Relaxed structures from a DFT study of S on N's site at the I2 stacking fault on (0001) in InN (P63mc)

They can include metastable forms and reference structures, such as a clean host or a free molecule. Learned potentials proposed many of the starting structures, and made any amorphous part.

A guest at one site (In96N95S, charge +1), relaxed in r2SCAN:
192
Lattice="10.6427 -6.1446 0 0 12.2892 0 -1.7738 -1.0241 22.9259" pbc="T T T"
N 5.325 -3.075 2.146
N 8.865 -3.07 2.143
N 7.099 -0.003 2.147
N 5.326 3.074 2.141
N 8.865 3.07 2.146
N 0 6.149 2.146
N 3.548 6.149 2.147
N 7.091 6.142 2.146
N 1.774 9.211 2.143
N 0.001 0 2.163
N 3.547 0 2.16
N 1.774 3.071 2.16
In 8.86 -5.116 2.823
In 3.548 -2.059 2.823
In 7.094 -2.048 2.837
In 5.33 1.029 2.823
In 8.869 1.024 2.836
In -0.008 4.101 2.823
In 3.556 4.101 2.823
In 7.096 4.097 2.837
In 1.774 7.167 2.837
In 5.322 7.168 2.836
In -0.001 10.23 2.823
In 1.774 1.024 2.85
N 8.851 -5.113 4.991
N 3.55 -2.069 4.991
N 7.094 -2.049 5.007
N 1.774 1.023 5.044
N 5.34 1.032 4.991
N 8.869 1.023 5.006
N -0.016 4.107 4.991
N 3.564 4.107 4.991
N 7.096 4.096 5.007
N 1.774 7.166 5.007
N 5.322 7.168 5.006
N -0.002 10.22 4.991
In -0.038 -0.023 5.635
In 3.586 -0.023 5.636
In 1.774 3.115 5.636
In 5.326 -3.077 5.694
In 8.867 -3.072 5.693
In 7.101 -0.003 5.694
In 5.324 3.073 5.693
In 8.865 3.067 5.694
In -0.001 6.149 5.694
In 3.549 6.149 5.693
In 7.09 6.142 5.694
In 1.774 9.213 5.693
N -0.039 -0.024 7.814
N 3.588 -0.024 7.815
N 1.774 3.117 7.815
N 5.324 -3.073 7.865
N 8.871 -3.074 7.868
N 7.097 -0.003 7.865
N 5.321 3.07 7.868
N 8.868 3.071 7.865
N 0.002 6.145 7.865
N 3.547 6.145 7.865
N 7.095 6.142 7.865
N 1.775 9.217 7.868
In 1.774 1.023 8.197
In 8.869 1.023 8.549
In 5.322 7.167 8.549
In 8.862 -5.119 8.556
In 3.55 -2.058 8.556
In 7.094 -2.049 8.559
In 5.33 1.026 8.556
In -0.006 4.1 8.556
In 3.554 4.1 8.556
In 7.097 4.096 8.559
In 1.774 7.166 8.559
In -0.001 10.232 8.556
N 8.81 -5.122 10.737
N 3.58 -2.101 10.738
N 7.085 -2.043 10.736
S 1.775 1.024 10.719
N 5.383 1.022 10.738
N 8.87 1.023 10.723
N -0.028 4.148 10.738
N 3.578 4.148 10.738
N 7.107 4.102 10.736
N 1.775 7.155 10.736
N 5.322 7.168 10.723
N -0.03 10.189 10.737
In 7.046 -4.079 11.453
In 5.319 -1.023 11.455
In 8.83 -0.991 11.453
In 7.146 2.065 11.453
In 1.775 5.116 11.455
In 8.874 5.122 11.455
In 5.363 5.154 11.453
In -0.008 8.14 11.453
In 3.558 8.14 11.453
In 1.775 -1.324 11.556
In -0.258 2.197 11.556
In 3.808 2.197 11.556
N 7.088 -4.089 13.625
N 5.319 -1.022 13.623
N 8.86 -1.021 13.625
N 7.105 2.056 13.625
N 1.775 5.116 13.623
N 5.333 5.124 13.625
N 8.874 5.123 13.622
N 0.003 8.182 13.625
N 3.546 8.182 13.625
N 1.775 -1.058 13.676
N -0.029 2.065 13.676
N 3.578 2.065 13.677
In 5.311 -3.071 14.336
In -0.004 -0.003 14.338
In 3.553 -0.003 14.338
In 7.09 0.009 14.336
In 1.775 3.077 14.338
In 8.882 3.073 14.336
In -0.004 6.134 14.336
In 3.553 6.134 14.336
In 7.103 6.154 14.336
In 8.831 -3.05 14.38
In 5.361 3.094 14.38
In 1.775 9.172 14.38
N 5.319 -3.071 16.498
N 8.861 -3.067 16.526
N 0.002 0.001 16.497
N 3.546 0.001 16.496
N 7.093 0.003 16.497
N 1.774 3.071 16.496
N 5.331 3.077 16.527
N 8.874 3.074 16.497
N -0.001 6.142 16.498
N 3.55 6.141 16.497
N 7.099 6.148 16.497
N 1.774 9.208 16.526
In 7.088 -4.097 17.208
In 1.774 -1.024 17.198
In 5.32 -1.023 17.197
In 8.866 -1.016 17.206
In 0.001 2.048 17.198
In 3.548 2.048 17.197
In 7.105 2.048 17.206
In 1.775 5.119 17.197
In 5.326 5.129 17.206
In 8.871 5.122 17.199
In -0.005 8.187 17.208
In 3.553 8.186 17.206
N 7.094 -4.097 19.368
N 1.773 -1.023 19.36
N 5.321 -1.023 19.358
N 8.868 -1.022 19.365
N 0 2.048 19.36
N 3.547 2.048 19.36
N 7.099 2.049 19.366
N 1.774 5.12 19.359
N 5.324 5.124 19.366
N 8.87 5.122 19.361
N -0.001 8.193 19.368
N 3.549 8.192 19.365
In 5.322 3.073 20.049
In 5.321 -3.07 20.055
In 8.87 -3.072 20.054
In 0.001 0.001 20.057
In 3.547 0 20.055
In 7.094 0 20.056
In 1.773 3.072 20.054
In 8.87 3.075 20.06
In 0.001 6.143 20.055
In 3.547 6.144 20.056
In 7.098 6.144 20.06
In 1.774 9.219 20.054
N 5.321 -3.071 22.217
N 8.871 -3.072 22.22
N 0 0 22.223
N 3.546 -0.001 22.22
N 7.094 0 22.218
N 1.772 3.072 22.22
N 5.322 3.073 22.213
N 8.868 3.075 22.225
N 0 6.144 22.217
N 3.547 6.144 22.218
N 7.097 6.143 22.225
N 1.775 9.219 22.22
In 7.094 -4.095 22.903
In -1.772 -1.023 22.917
In 1.773 -1.023 22.913
In 5.322 -1.025 22.907
In 8.869 -1.022 22.905
In 0 2.047 22.913
In 3.549 2.049 22.901
In 7.093 2.048 22.905
In 1.774 5.122 22.907
In 5.32 5.118 22.905
In 0.001 8.191 22.903
In 3.549 8.192 22.905

A guest at one site (In96N95S, charge +1), relaxed in r2SCAN:
192
Lattice="10.6427 -6.1446 0 0 12.2892 0 -1.7738 -1.0241 22.9259" pbc="T T T"
In 0 0 -0.001
N 5.322 -3.072 2.157
N 8.87 -3.072 2.155
N -0.001 -0.001 2.162
N 3.549 0 2.156
N 7.096 0 2.155
N 1.775 3.073 2.156
N 5.322 3.072 2.156
N 8.868 3.073 2.15
N 0.001 6.144 2.157
N 3.548 6.145 2.155
N 7.095 6.143 2.15
N 1.774 9.217 2.155
In 8.865 -5.12 2.843
In 3.548 -2.049 2.844
In 7.096 -2.05 2.843
In 1.774 1.024 2.843
In 5.323 1.024 2.844
In 8.871 1.026 2.84
In -0.001 4.097 2.844
In 3.548 4.097 2.844
In 7.097 4.097 2.843
In 1.773 7.17 2.843
In 5.324 7.169 2.84
In -0.001 10.237 2.843
N 8.862 -5.12 5.008
N 3.548 -2.052 5.011
N 7.097 -2.055 5.008
N 1.771 1.022 5.013
N 5.325 1.022 5.013
N 8.875 1.025 5.006
N -0.003 4.097 5.011
N 3.548 4.1 5.013
N 7.098 4.097 5.009
N 1.77 7.173 5.008
N 5.326 7.172 5.006
N -0.002 10.234 5.008
In 5.323 -3.071 5.699
In 8.87 -3.075 5.7
In -0.011 -0.007 5.679
In 3.548 -0.004 5.688
In 7.107 -0.007 5.68
In 1.771 3.074 5.688
In 5.325 3.074 5.688
In 8.868 3.069 5.7
In 0.002 6.144 5.699
In 7.093 6.144 5.7
In 3.548 6.156 5.68
In 1.773 9.218 5.7
N -0.025 -0.015 7.845
N 7.121 -0.015 7.846
N 3.548 6.173 7.846
N 5.324 -3.066 7.87
N 8.874 -3.078 7.87
N 3.548 -0.001 7.86
N 1.774 3.072 7.86
N 5.322 3.072 7.86
N 8.864 3.067 7.871
N 0.007 6.142 7.87
N 7.088 6.142 7.871
N 1.772 9.223 7.87
In 1.744 1.006 8.495
In 5.352 1.006 8.496
In 3.548 4.13 8.496
In 8.863 -5.126 8.557
In 7.102 -2.052 8.557
In 3.548 -2.047 8.56
In 8.876 1.019 8.557
In 0.002 4.095 8.56
In 7.094 4.095 8.56
In 1.774 7.176 8.557
In 5.321 7.176 8.557
In -0.007 10.237 8.557
N 8.868 -5.125 10.735
N 3.548 -2.047 10.741
N 7.099 -2.047 10.735
N 1.738 1.003 10.682
N 5.357 1.003 10.682
N 8.87 1.019 10.735
N 0.002 4.095 10.741
N 3.548 4.137 10.682
N 7.094 4.095 10.742
N 1.777 7.171 10.735
N 5.318 7.171 10.735
N -0.004 10.242 10.735
In 3.548 2.048 11.094
In 7.095 -4.097 11.422
In 1.771 -1.032 11.43
In 5.324 -1.032 11.43
In 8.869 -1.024 11.441
In -0.008 2.049 11.43
In 7.103 2.049 11.43
In 1.769 5.126 11.43
In 5.326 5.126 11.43
In 8.869 5.12 11.441
In 0 8.192 11.422
In 3.548 8.192 11.441
N 7.095 -4.096 13.595
N 1.74 -1.074 13.611
N 5.355 -1.074 13.611
N 8.858 -1.018 13.62
N -0.061 2.045 13.611
S 3.548 2.048 13.601
N 7.156 2.045 13.612
N 8.88 5.127 13.62
N 1.747 5.175 13.611
N 5.348 5.175 13.612
N 0 8.193 13.595
N 3.548 8.181 13.62
In 5.335 -3.122 14.326
In 8.819 -3.059 14.326
In 0.005 0.003 14.336
In 7.091 0.003 14.336
In 8.919 3.086 14.326
In 3.547 6.14 14.336
In -0.037 6.182 14.326
In 7.132 6.182 14.326
In 1.76 9.167 14.326
In 3.548 -0.305 14.425
In 1.509 3.225 14.425
In 5.586 3.225 14.426
N 5.323 -3.075 16.492
N 8.865 -3.071 16.492
N 0.002 0.002 16.499
N 3.548 -0.031 16.54
N 7.094 0.002 16.499
N 1.746 3.089 16.54
N 5.349 3.089 16.54
N 8.873 3.074 16.492
N -0.002 6.148 16.492
N 3.548 6.143 16.499
N 7.098 6.148 16.492
N 1.772 9.214 16.492
In 7.095 -4.096 17.206
In 1.752 -1.038 17.228
In 5.343 -1.039 17.228
In 8.871 -1.025 17.198
In -0.024 2.038 17.228
In 3.547 2.049 17.162
In 7.12 2.038 17.228
In 1.771 5.147 17.228
In 5.324 5.148 17.228
In 8.867 5.12 17.198
In 0 8.193 17.206
In 3.548 8.196 17.198
N 3.547 2.049 19.33
N 7.095 -4.096 19.365
N 1.769 -1.026 19.379
N 5.326 -1.026 19.379
N 8.87 -1.024 19.36
N -0.005 2.046 19.379
N 7.101 2.046 19.379
N 1.774 5.127 19.379
N 5.322 5.127 19.379
N 8.869 5.121 19.36
N 0 8.194 19.365
N 3.548 8.195 19.36
In 5.32 -3.076 20.068
In 8.866 -3.068 20.068
In -0.005 -0.002 20.074
In 3.548 0.006 20.054
In 7.101 -0.003 20.072
In 1.778 3.07 20.054
In 5.317 3.07 20.052
In 8.873 3.077 20.068
In -0.004 6.147 20.068
In 7.1 6.147 20.068
In 3.547 6.151 20.072
In 1.775 9.213 20.068
N 5.321 -3.073 22.227
N 8.869 -3.071 22.228
N -0.001 0 22.232
N 3.548 0.003 22.218
N 7.096 -0.001 22.23
N 1.776 3.071 22.218
N 5.319 3.071 22.215
N 8.87 3.074 22.228
N -0.001 6.145 22.227
N 3.547 6.146 22.23
N 7.097 6.145 22.228
N 1.775 9.216 22.227
In 3.548 -4.096 22.922
In 7.096 -4.096 22.919
In 1.776 -1.023 22.917
In 5.32 -1.023 22.916
In 3.548 2.049 22.917
In 0.002 2.05 22.917
In 7.093 2.05 22.913
In -1.773 5.12 22.922
In 1.774 5.119 22.916
In 5.322 5.118 22.913
In 0 8.193 22.919

A guest at one site (In96N95S, charge +1), relaxed in r2SCAN:
192
Lattice="10.6427 -6.1446 0 0 12.2892 0 -1.7738 -1.0241 22.9259" pbc="T T T"
N 5.32 -3.072 2.147
N 8.867 -3.052 2.129
N 3.567 -0.008 2.129
N 7.095 0 2.144
N 1.776 3.093 2.129
N 5.323 3.073 2.147
N 8.853 3.06 2.129
N 0 6.143 2.147
N 3.548 6.144 2.144
N 7.076 6.136 2.129
N 1.791 9.204 2.129
N 0 0 2.175
In 8.833 -5.1 2.77
In 3.548 -2.048 2.834
In 7.09 -2.044 2.831
In 1.81 1.045 2.77
In 5.328 1.026 2.831
In 8.868 1.017 2.831
In 0 4.096 2.834
In 3.553 4.1 2.831
In 7.095 4.096 2.834
In 1.775 7.162 2.831
In 5.315 7.171 2.831
In 0 10.199 2.77
N 8.832 -5.1 4.947
N 1.811 1.045 4.947
N 0 10.198 4.947
N 3.539 -2.043 5.011
N 7.09 -2.049 5.003
N 5.324 1.028 5.003
N 8.872 1.019 5.003
N 0 4.085 5.011
N 3.553 4.096 5.003
N 7.104 4.101 5.011
N 1.771 7.164 5.003
N 5.319 7.173 5.003
In 0 0 5.338
In 5.317 -3.07 5.693
In 8.862 -3.07 5.691
In 3.554 0.005 5.691
In 7.095 0 5.683
In 1.782 3.074 5.691
In 5.327 3.075 5.693
In 8.871 3.064 5.691
In 0 6.138 5.693
In 3.548 6.144 5.683
In 7.089 6.149 5.691
In 1.773 9.209 5.691
N 5.308 -3.064 7.865
N 8.837 -3.024 7.867
S 0.001 0 7.857
N 3.607 0.004 7.867
N 7.096 0 7.852
N 8.844 3.019 7.867
N 1.807 3.121 7.867
N 5.336 3.08 7.865
N 0.001 6.128 7.865
N 3.548 6.144 7.852
N 7.037 6.148 7.867
N 1.8 9.163 7.867
In 3.54 -2.044 8.573
In 7.053 -2.015 8.575
In 5.372 1.044 8.576
In 8.862 0.97 8.576
In 0.001 4.087 8.573
In 3.591 4.129 8.576
In 7.104 4.101 8.573
In 1.782 7.115 8.575
In 5.272 7.188 8.576
In 8.611 -4.972 8.688
In 2.033 1.173 8.689
In 0.001 9.942 8.688
N 3.542 -2.045 10.742
N 7.085 -2.045 10.748
N 5.331 1.032 10.748
N 8.873 1.012 10.748
N 0.001 4.089 10.742
N 3.56 4.1 10.748
N 7.102 4.1 10.741
N 1.772 7.157 10.748
N 5.313 7.177 10.748
N 8.84 -5.103 10.807
N 1.805 1.041 10.807
N 0.001 10.206 10.807
In 7.056 -4.073 11.509
In 1.78 -1.027 11.47
In 5.314 -1.015 11.459
In 8.866 -1.036 11.459
In 0.001 2.054 11.47
In 3.589 2.072 11.509
In 7.108 2.051 11.459
In 1.778 5.109 11.459
In 5.331 5.129 11.459
In 8.864 5.117 11.47
In 0.001 8.146 11.509
In 3.536 8.196 11.459
N 1.773 -1.024 13.633
N 5.318 -1.021 13.626
N 8.869 -1.029 13.627
N 0 2.048 13.633
N 7.1 2.051 13.626
N 1.775 5.116 13.626
N 5.326 5.124 13.626
N 8.87 5.121 13.634
N 3.543 8.195 13.627
N 7.085 -4.09 13.66
N 3.559 2.055 13.66
N 0 8.181 13.66
In 5.309 -3.064 14.344
In 8.87 -3.073 14.342
In 0 0 14.339
In 3.547 0 14.34
In 7.096 0.001 14.329
In 1.773 3.072 14.34
In 5.336 3.081 14.346
In 8.869 3.073 14.342
In 0.001 6.13 14.345
In 3.549 6.145 14.329
In 7.096 6.144 14.342
In 1.774 9.218 14.342
N 5.319 -3.07 16.503
N 8.87 -3.073 16.502
N 0 0 16.5
N 3.547 0 16.5
N 7.095 0.002 16.492
N 1.773 3.072 16.5
N 5.327 3.076 16.505
N 8.869 3.074 16.502
N 0.001 6.142 16.503
N 3.549 6.144 16.492
N 7.097 6.144 16.502
N 1.773 9.218 16.502
In 7.094 -4.096 17.192
In 1.773 -1.023 17.196
In 5.322 -1.021 17.192
In 8.867 -1.024 17.191
In 0.001 2.047 17.196
In 3.549 2.05 17.187
In 7.099 2.047 17.196
In 1.777 5.12 17.192
In 5.322 5.124 17.196
In 8.87 5.121 17.198
In -0.001 8.192 17.192
In 3.546 8.191 17.191
N 7.094 -4.097 19.358
N 1.773 -1.022 19.36
N 5.322 -1.023 19.354
N 8.868 -1.023 19.353
N 0.001 2.047 19.36
N 3.548 2.049 19.35
N 7.098 2.048 19.36
N 1.775 5.121 19.354
N 5.322 5.124 19.36
N 8.869 5.121 19.363
N -0.001 8.193 19.358
N 3.548 8.192 19.353
In 5.319 -3.071 20.042
In 8.869 -3.07 20.04
In 3.55 0.003 20.043
In 7.096 -0.002 20.045
In 1.777 3.073 20.043
In 5.32 3.072 20.039
In 0 6.142 20.042
In 3.546 6.147 20.045
In 1.775 9.216 20.04
In 0 0 20.053
In 8.87 3.073 20.052
In 7.096 6.146 20.052
N 5.317 -3.07 22.209
N 8.869 -3.067 22.205
N 0 0 22.225
N 3.552 0.003 22.209
N 7.096 -0.005 22.211
N 1.779 3.075 22.209
N 5.317 3.07 22.205
N 8.869 3.072 22.224
N 0 6.139 22.209
N 3.543 6.148 22.211
N 7.095 6.145 22.224
N 1.778 9.215 22.205
In 8.869 -7.168 22.91
In 7.094 -4.085 22.887
In 1.784 -1.029 22.886
In 5.321 -1.024 22.9
In 8.869 -1.023 22.902
In 3.547 2.048 22.902
In 7.087 2.043 22.887
In 0.001 2.059 22.886
In 1.774 5.121 22.9
In 5.312 5.116 22.887
In 0.009 8.187 22.887
In 3.548 8.193 22.902

A guest at one site (In96N95S, charge +1), relaxed in r2SCAN:
192
Lattice="10.6427 -6.1446 0 0 12.2892 0 -1.7738 -1.0241 22.9259" pbc="T T T"
In 5.328 -3.075 0.005
In 8.865 -3.07 0.01
In 7.101 -0.005 0.003
In 5.328 3.074 0.01
In 8.864 3.069 0.005
In 0.002 6.149 0.005
In 3.548 6.149 0.003
In 7.092 6.139 0.005
In 1.775 9.209 0.01
N 5.325 -3.074 2.164
N 8.869 -3.072 2.168
N 0.003 0 2.153
N 3.548 0 2.153
N 7.098 -0.002 2.162
N 1.775 3.07 2.153
N 5.324 3.072 2.167
N 8.868 3.071 2.164
N 0.002 6.146 2.164
N 3.548 6.146 2.162
N 7.095 6.142 2.164
N 1.776 9.215 2.168
In 8.871 -5.123 2.851
In 3.55 -2.047 2.852
In 7.096 -2.048 2.86
In 1.776 1.024 2.851
In 5.322 1.021 2.851
In 8.869 1.023 2.857
In 0.004 4.096 2.852
In 3.547 4.096 2.851
In 7.096 4.095 2.861
In 1.776 7.167 2.86
In 5.322 7.167 2.857
In 0.001 10.242 2.851
N 8.87 -5.119 5.015
N 3.551 -2.047 5.016
N 7.097 -2.045 5.021
N 1.776 1.026 5.015
N 5.323 1.023 5.014
N 8.868 1.025 5.019
N 0.002 4.1 5.016
N 3.547 4.1 5.014
N 7.094 4.096 5.023
N 1.777 7.169 5.021
N 5.321 7.168 5.019
N 0.001 10.242 5.015
In 5.325 -3.073 5.705
In 8.871 -3.07 5.702
In 0.001 0.002 5.702
In 3.55 0.001 5.703
In 7.095 0.002 5.712
In 1.775 3.075 5.703
In 5.317 3.071 5.703
In 8.87 3.073 5.705
In 0.001 6.15 5.705
In 3.549 6.145 5.712
In 7.095 6.147 5.705
In 1.776 9.219 5.702
N 5.332 -3.077 7.87
N 8.871 -3.068 7.868
N 0.001 0.002 7.868
N 3.55 -0.001 7.869
N 7.095 0.002 7.88
N 1.773 3.077 7.869
N 5.31 3.067 7.868
N 8.867 3.074 7.87
N 3.548 6.146 7.88
N 7.094 6.144 7.87
N 0 6.159 7.87
N 1.778 9.219 7.868
In 8.867 -5.117 8.549
In 3.559 -2.053 8.544
In 1.777 1.027 8.548
In 0 4.111 8.544
In 7.084 4.091 8.543
In 0.001 10.24 8.549
In 7.1 -2.048 8.566
In 5.319 1.023 8.567
In 8.868 1.03 8.567
In 3.544 4.097 8.567
In 1.775 7.174 8.566
In 5.324 7.168 8.567
N 8.869 -5.121 10.727
N 3.573 -2.063 10.716
N 7.104 -2.052 10.743
N 1.774 1.024 10.727
N 5.315 1.018 10.744
N 8.868 1.032 10.744
N 0 4.125 10.716
N 3.54 4.093 10.744
N 7.07 4.081 10.715
N 1.775 7.177 10.743
N 5.328 7.163 10.744
N 0 10.241 10.727
In 7.1 -4.099 11.439
In 1.803 -1.042 11.371
In 5.329 -1.03 11.435
In 8.87 -1.016 11.435
In 3.544 2.045 11.44
In 7.087 2.044 11.435
In 0 2.081 11.371
In 1.773 5.129 11.435
In 5.314 5.114 11.435
In 8.84 5.103 11.37
In 0 8.197 11.439
In 3.556 8.189 11.435
N 7.104 -4.102 13.622
N 1.808 -1.045 13.554
N 5.324 -1.033 13.613
N 8.875 -1.02 13.613
N 3.54 2.042 13.622
N 7.088 2.049 13.613
N 0.001 2.086 13.554
N 1.769 5.125 13.613
N 5.32 5.112 13.613
N 8.836 5.1 13.554
N 0.001 8.201 13.622
N 3.555 8.193 13.613
In 0 -0.002 13.971
In 5.328 -3.077 14.315
In 8.87 -3.066 14.304
In 3.555 -0.006 14.304
In 7.096 -0.001 14.296
In 1.774 3.079 14.304
In 5.316 3.067 14.315
In 8.862 3.068 14.304
In 3.548 6.143 14.296
In 7.089 6.139 14.304
In 0.001 6.151 14.315
In 1.781 9.212 14.304
N 5.336 -3.081 16.488
N 8.841 -3.021 16.48
S 0 -0.001 16.475
N 3.607 -0.003 16.48
N 7.095 -0.001 16.463
N 8.838 3.021 16.48
N 1.803 3.124 16.48
N 5.308 3.063 16.488
N 3.548 6.144 16.463
N 7.036 6.142 16.48
N 0 6.16 16.488
N 1.805 9.165 16.48
In 7.105 -4.103 17.194
In 5.372 -1.041 17.188
In 8.857 -0.973 17.188
In 3.539 2.042 17.194
In 7.057 2.011 17.188
In 5.271 5.104 17.188
In 1.786 5.171 17.188
In 0 8.202 17.194
In 3.587 8.156 17.188
In 2.037 -1.177 17.296
In 0.001 2.352 17.297
In 8.606 4.967 17.297
N 7.098 -4.099 19.358
N 1.801 -1.041 19.409
N 5.325 -1.026 19.354
N 8.868 -1.021 19.354
N 3.545 2.046 19.358
N 7.092 2.045 19.354
N 0 2.079 19.409
N 1.775 5.124 19.354
N 5.317 5.119 19.354
N 8.841 5.104 19.409
N 0 8.196 19.358
N 3.55 8.189 19.354
In 0 -0.001 20.031
In 5.32 -3.072 20.059
In 8.846 -3.057 20.091
In 3.573 0.011 20.091
In 7.095 -0.001 20.068
In 8.866 3.043 20.092
In 1.797 3.088 20.091
In 5.322 3.072 20.059
In 0 6.143 20.059
In 3.548 6.144 20.068
In 7.069 6.156 20.092
In 1.776 9.188 20.091
N 5.322 -3.073 22.221
N 8.864 -3.07 22.242
N 0.001 -0.001 22.197
N 3.554 0.002 22.242
N 7.096 -0.001 22.227
N 1.78 3.074 22.242
N 5.323 3.071 22.221
N 8.87 3.065 22.243
N 0.001 6.143 22.221
N 3.549 6.143 22.227
N 7.09 6.146 22.243
N 1.775 9.209 22.242
In -1.769 -1.023 22.916
In 1.771 -1.023 22.916
In 0.001 2.043 22.916

A guest at one site (In96N95S, charge +1), relaxed in r2SCAN:
192
Lattice="10.6427 -6.1446 0 0 12.2892 0 -1.7738 -1.0241 22.9259" pbc="T T T"
N 5.308 -3.063 2.147
N 8.838 -3.02 2.141
S 0 0.001 2.118
N 3.607 0.003 2.141
N 7.095 0.001 2.125
N 8.84 3.022 2.14
N 1.804 3.124 2.141
N 5.335 3.081 2.147
N 0 6.131 2.147
N 3.547 6.146 2.125
N 7.036 6.147 2.14
N 1.802 9.166 2.141
In 7.056 -2.011 2.848
In 5.371 1.041 2.848
In 8.857 0.974 2.848
In 3.586 4.133 2.848
In 1.785 7.119 2.848
In 5.271 7.186 2.848
In 3.539 -2.042 2.854
In 0 4.088 2.854
In 7.103 4.102 2.854
In 8.61 -4.97 2.953
In 2.032 1.175 2.954
In 0 9.943 2.953
N 3.545 -2.045 5.019
N 7.092 -2.044 5.015
N 5.325 1.027 5.015
N 8.868 1.022 5.015
N 0 4.095 5.019
N 3.551 4.101 5.015
N 7.098 4.099 5.019
N 1.774 7.166 5.015
N 5.318 7.171 5.015
N 8.842 -5.104 5.067
N 1.8 1.041 5.067
N 0 10.212 5.067
In 5.322 -3.072 5.721
In 0 0.001 5.692
In 7.095 0.001 5.728
In 5.32 3.073 5.721
In 0 6.147 5.721
In 3.547 6.146 5.728
In 8.866 -3.044 5.751
In 3.573 -0.01 5.75
In 1.776 3.101 5.75
In 8.846 3.058 5.751
In 7.07 6.134 5.751
In 1.796 9.203 5.751
N 5.322 -3.071 7.883
N 8.869 -3.066 7.902
N 0 0.001 7.858
N 3.553 -0.001 7.901
N 7.096 0.001 7.887
N 1.774 3.08 7.901
N 5.321 3.074 7.883
N 8.863 3.071 7.902
N 0 6.146 7.883
N 3.547 6.147 7.887
N 7.09 6.142 7.902
N 1.779 9.216 7.902
In 8.872 -5.122 8.581
In 3.552 -2.049 8.599
In 7.091 -2.046 8.593
In 1.77 1.023 8.579
In 5.326 1.029 8.593
In 8.869 1.021 8.593
In 0 4.103 8.599
In 3.553 4.1 8.593
In 7.09 4.095 8.601
In 1.772 7.166 8.593
In 5.317 7.173 8.593
In 0 10.246 8.581
N 1.772 1.024 10.747
N 8.871 -5.121 10.75
N 3.548 -2.047 10.762
N 7.094 -2.048 10.758
N 5.324 1.027 10.758
N 8.869 1.024 10.758
N 0 4.098 10.762
N 3.55 4.099 10.758
N 7.094 4.097 10.765
N 1.772 7.169 10.758
N 5.32 7.171 10.758
N -0.001 10.245 10.75
In 7.097 -4.098 11.457
In 1.772 -1.021 11.457
In 5.322 -1.022 11.46
In 8.868 -1.023 11.459
In 0 2.047 11.457
In 3.545 2.048 11.452
In 7.097 2.049 11.464
In 1.775 5.122 11.46
In 5.321 5.124 11.464
In 8.87 5.122 11.46
In -0.001 8.197 11.457
In 3.546 8.193 11.459
N 7.095 -4.098 13.628
N 1.772 -1.021 13.628
N 5.321 -1.023 13.627
N 8.868 -1.023 13.626
N 0.001 2.047 13.628
N 3.546 2.049 13.62
N 7.097 2.049 13.633
N 1.774 5.122 13.627
N 5.321 5.124 13.633
N 8.869 5.122 13.631
N -0.002 8.195 13.628
N 3.547 8.193 13.626
In 5.32 -3.071 14.32
In 8.869 -3.07 14.317
In -0.001 0.001 14.328
In 3.548 0.003 14.319
In 7.095 -0.002 14.323
In 1.775 3.074 14.319
In 5.318 3.072 14.317
In 8.869 3.075 14.329
In -0.001 6.144 14.32
In 3.545 6.147 14.323
In 7.096 6.145 14.329
In 1.775 9.218 14.317
N 5.316 -3.069 16.485
N 8.869 -3.067 16.481
N 0 0.001 16.5
N 3.551 0.004 16.485
N 7.095 -0.005 16.487
N 1.778 3.076 16.485
N 5.316 3.071 16.481
N 8.868 3.073 16.5
N -0.001 6.141 16.485
N 3.542 6.149 16.487
N 7.095 6.146 16.5
N 1.777 9.216 16.481
In 7.094 -4.084 17.163
In 1.783 -1.028 17.162
In 5.32 -1.023 17.177
In 8.869 -1.022 17.177
In 3.546 2.049 17.178
In 7.085 2.043 17.162
In 0 2.06 17.162
In 1.773 5.121 17.177
In 5.311 5.117 17.162
In 8.869 5.122 17.187
In 0.009 8.188 17.163
In 3.548 8.194 17.177
N 7.092 -4.074 19.33
N 1.793 -1.031 19.33
N 5.321 -1.023 19.347
N 8.869 -1.024 19.347
N 3.548 2.05 19.348
N 7.077 2.037 19.33
N 0.002 2.071 19.33
N 1.773 5.122 19.347
N 5.301 5.113 19.33
N 0.017 8.181 19.33
N 3.546 8.195 19.347
N 8.869 5.122 19.378
In 5.315 -3.067 20.034
In 8.868 -3.07 20.035
In 0.037 0.023 19.97
In 3.553 0.004 20.034
In 7.094 -0.006 20.033
In 8.868 3.03 19.97
In 1.779 3.077 20.034
In 5.32 3.073 20.035
In 0 6.139 20.034
In 3.541 6.149 20.033
In 7.057 6.168 19.97
In 1.774 9.218 20.035
N 0.038 0.023 22.146
N 8.868 3.03 22.146
N 7.057 6.168 22.146
N 5.315 -3.072 22.205
N 8.868 -3.08 22.211
N 3.549 0.007 22.205
N 7.098 -0.003 22.205
N 1.779 3.073 22.205
N 5.328 3.078 22.211
N -0.004 6.141 22.205
N 3.545 6.151 22.205
N 1.766 9.222 22.211
In 8.868 5.122 22.528
In 7.088 -4.092 22.891
In 1.779 -1.019 22.891
In 5.321 -1.023 22.883
In 8.868 -1.028 22.899
In 7.095 2.042 22.891
In 0.006 2.053 22.891
In 3.552 2.052 22.899
In 1.773 5.122 22.883
In 5.315 5.126 22.891
In -0.001 8.187 22.891
In 3.542 8.197 22.899
